Relaxed crystal structures

Ga2SiO4 (Pna21), relaxed in r2SCAN:
{"group": "Pna2_1", "cell": {"a": 10.169, "b": 8.168, "c": 4.978}, "sites": [["Ga", "4a", 0.092, 0.5978, 0.2578], ["Ga", "4a", 0.1697, 0.0498, 0.25], ["Si", "4a", 0.365, 0.3461, 0.2472], ["O", "4a", 0.019, 0.1571, 0.1782], ["O", "4a", 0.3059, 0.1756, 0.1199], ["O", "4a", 0.2062, 0.0042, 0.6046], ["O", "4a", 0.1701, 0.8526, 0.0663]]}

GaSbO3 (R-3), relaxed in r2SCAN:
{"group": "R-3", "cell": {"a": 5.018, "c": 21.439}, "sites": [["Sb", "6c", 0, 0, 0.0949], ["Ga", "6c", 0, 0, 0.3333], ["O", "18f", 0.3457, -0.0002, 0.0508]]}

Ga4As2O9 (Cccm), relaxed in r2SCAN:
{"group": "Cccm", "cell": {"a": 11.439, "b": 10.832, "c": 5.798}, "sites": [["As", "8l", 0.0821, 0.2511, 0], ["Ga", "4a", 0, 0, 0.25], ["Ga", "4b", 0, 0.5, 0.25], ["Ga", "8l", 0.7445, 0.4191, 0], ["O", "4f", 0.25, 0.75, 0], ["O", "8g", 0.1707, 0, 0.25], ["O", "8h", 0, 0.3169, 0.25], ["O", "8l", 0.9912, 0.12, 0], ["O", "8l", 0.8868, 0.5058, 0]]}

GaAsO3 (Pnma), relaxed in r2SCAN:
{"group": "Pnma", "cell": {"a": 5.721, "b": 7.445, "c": 4.988}, "sites": [["Ga", "4b", 0, 0, 0.5], ["As", "4c", 0.007, 0.25, 0.9825], ["O", "4c", 0.0484, 0.25, 0.3458], ["O", "8d", 0.1926, 0.0653, 0.8605]]}

Ga6As4O15 (P63mc), relaxed in r2SCAN:
{"group": "P6_3mc", "cell": {"a": 12.442, "c": 4.836}, "sites": [["Ga", "12d", 0.4342, 0.3547, 0], ["As", "6c", 0.859, 0.141, 0.4556], ["As", "2b", "1/3", "2/3", 0.1621], ["O", "6c", 0.8013, 0.1987, 0.1818], ["O", "12d", 0.3424, 0.2798, 0.6568], ["O", "6c", 0.5977, 0.4023, 0.8637], ["O", "6c", 0.5242, 0.4758, 0.284]]}

GaHfO3 (P-31m), relaxed in r2SCAN:
{"group": "P-31m", "cell": {"a": 5.33, "c": 6.117}, "sites": [["Hf", "2c", "1/3", "2/3", 0], ["Ga", "2e", 0, 0, 0.3036], ["O", "6k", 0.3322, 0, 0.177]]}

Ga4As2O9 (Pmc21), relaxed in r2SCAN:
{"group": "Pmc2_1", "cell": {"a": 5.783, "b": 15.906, "c": 7.951}, "sites": [["As", "2a", 0, 0.9743, 0.193], ["As", "2a", 0, 0.7918, 0.8202], ["As", "2b", 0.5, 0.7109, 0.6587], ["As", "2b", 0.5, 0.5294, 0.2793], ["Ga", "2b", 0.5, 0.9475, 0.8513], ["Ga", "2b", 0.5, 0.7886, 0.1712], ["Ga", "2a", 0, 0.7159, 0.3246], ["Ga", "2a", 0, 0.5501, 0.6308], ["Ga", "4c", 0.2541, 0.8755, 0.4971], ["Ga", "4c", 0.2453, 0.6237, -0.0155], ["O", "2b", 0.5, 0.8705, 0.0141], ["O", "2a", 0, 0.6304, 0.4742], ["O", "4c", 0.2307, 0.0511, 0.2115], ["O", "4c", 0.25, 0.7178, 0.807], ["O", "4c", 0.2512, 0.7913, 0.3224], ["O", "4c", 0.2678, 0.5209, 0.1252], ["O", "2a", 0, 0.945, 0.4125], ["O", "2a", 0, 0.8097, 0.6009], ["O", "2b", 0.5, 0.06, 0.9083], ["O", "2b", 0.5, 0.6763, 0.0993], ["O", "2b", 0.5, 0.4201, 0.3344], ["O", "2b", 0.5, 0.8215, 0.6296], ["O", "2a", 0, 0.571, 0.8596], ["O", "2a", 0, 0.6797, 0.1014]]}

Ga6Sb4O15 (P63mc), relaxed in r2SCAN:
{"group": "P6_3mc", "cell": {"a": 12.625, "c": 4.91}, "sites": [["Ga", "12d", 0.4363, 0.3564, 0], ["Sb", "6c", 0.8648, 0.1352, 0.4404], ["Sb", "2b", "1/3", "2/3", 0.1121], ["O", "6c", 0.798, 0.202, 0.1705], ["O", "12d", 0.3362, 0.2833, 0.6739], ["O", "6c", 0.5947, 0.4053, 0.851], ["O", "6c", 0.5261, 0.4739, 0.2819]]}

Ga4As2O9 (P-4n2), relaxed in r2SCAN:
{"group": "P-4n2", "cell": {"a": 7.893, "c": 11.562}, "sites": [["As", "8i", 0.1775, 0.1753, 0.8807], ["Ga", "8i", 0.1655, 0.1567, 0.3686], ["Ga", "2c", 0, 0.5, 0.25], ["Ga", "2d", 0, 0.5, 0.75], ["Ga", "4h", 0, 0.5, 0.007], ["O", "4e", 0, 0, 0.3532], ["O", "4g", 0.8158, 0.3158, 0.25], ["O", "4f", 0.3293, 0.1707, 0.25], ["O", "8i", 0.3347, 0.1921, 0.9928], ["O", "8i", 0.1277, 0.3949, 0.8787], ["O", "8i", 0.1223, 0.3892, 0.3724]]}

Ga4As2O9 (Pmna), relaxed in r2SCAN:
{"group": "Pmna", "cell": {"a": 5.793, "b": 11.284, "c": 11.106}, "sites": [["As", "4h", 0, -0.0053, 0.8277], ["As", "4h", 0, 0.314, 0.0043], ["Ga", "4h", 0, 0.8417, 0.5031], ["Ga", "4h", 0, 0.5088, 0.3354], ["Ga", "4g", 0.25, 0.7471, 0.25], ["Ga", "4g", 0.25, 0.2537, 0.25], ["O", "4g", 0.25, 0.9346, 0.25], ["O", "4g", 0.25, 0.5776, 0.25], ["O", "2b", 0.5, 0, 0], ["O", "2c", 0.5, 0.5, 0], ["O", "8i", 0.2302, 0.2284, 0.0731], ["O", "4h", 0, 0.8692, 0.7326], ["O", "4h", 0, 0.7542, 0.3625], ["O", "4h", 0, 0.2293, 0.8694], ["O", "4h", 0, 0.3613, 0.2556]]}

Ga4As2O9 (P2/m), relaxed in HSEsol:
{"group": "P2/m", "cell": {"a": 11.293, "b": 5.749, "c": 10.929, "beta": 90.82}, "sites": [["As", "2m", 0.8327, 0, 0.0005], ["As", "2n", 0.6721, 0.5, 0.992], ["As", "2n", 0.8124, 0.5, 0.4925], ["As", "2n", 0.4966, 0.5, 0.3078], ["Ga", "2n", 0.0044, 0.5, 0.1679], ["Ga", "2m", 0.496, 0, 0.1615], ["Ga", "2m", 0.0047, 0, 0.3349], ["Ga", "2m", 0.6557, 0, 0.49], ["Ga", "4o", 0.7554, 0.2475, 0.7462], ["Ga", "4o", 0.7493, 0.2477, 0.2476], ["O", "1b", 0, 0.5, 0], ["O", "1d", 0.5, 0, 0], ["O", "1c", 0, 0, 0.5], ["O", "1g", 0.5, 0, 0.5], ["O", "4o", 0.7502, 0.2472, 0.064], ["O", "4o", 0.7262, 0.2703, 0.4244], ["O", "4o", 0.0756, 0.2502, 0.2534], ["O", "4o", 0.4233, 0.2696, 0.2239], ["O", "2m", 0.7448, 0, 0.8682], ["O", "2n", 0.8583, 0.5, 0.2491], ["O", "2n", 0.7684, 0.5, 0.867], ["O", "2m", 0.6346, 0, 0.2505], ["O", "2n", 0.7305, 0.5, 0.6309], ["O", "2m", 0.8607, 0, 0.2505], ["O", "2m", 0.7394, 0, 0.6352], ["O", "2n", 0.6281, 0.5, 0.2191]]}

Ga4As2O9 (P2/m), relaxed in r2SCAN:
{"group": "P2/m", "cell": {"a": 11.38, "b": 5.792, "c": 11.029, "beta": 90.78}, "sites": [["As", "2m", 0.8329, 0, -0.0002], ["As", "2n", 0.6727, 0.5, 0.9918], ["As", "2n", 0.8127, 0.5, 0.4928], ["As", "2n", 0.4968, 0.5, 0.3081], ["Ga", "2n", 0.0042, 0.5, 0.1678], ["Ga", "2m", 0.4966, 0, 0.1613], ["Ga", "2m", 0.0047, 0, 0.3352], ["Ga", "2m", 0.6557, 0, 0.4908], ["Ga", "4o", 0.7555, 0.2474, 0.7462], ["Ga", "4o", 0.7495, 0.2476, 0.248], ["O", "1b", 0, 0.5, 0], ["O", "1d", 0.5, 0, 0], ["O", "1c", 0, 0, 0.5], ["O", "1g", 0.5, 0, 0.5], ["O", "4o", 0.7506, 0.247, 0.0644], ["O", "4o", 0.7263, 0.2699, 0.4247], ["O", "4o", 0.0754, 0.2502, 0.2534], ["O", "4o", 0.4235, 0.2689, 0.2242], ["O", "2m", 0.7446, 0, 0.8681], ["O", "2n", 0.8584, 0.5, 0.2489], ["O", "2n", 0.7686, 0.5, 0.8669], ["O", "2m", 0.6349, 0, 0.2503], ["O", "2n", 0.7311, 0.5, 0.6312], ["O", "2m", 0.8608, 0, 0.2515], ["O", "2m", 0.7398, 0, 0.6353], ["O", "2n", 0.6285, 0.5, 0.2201]]}
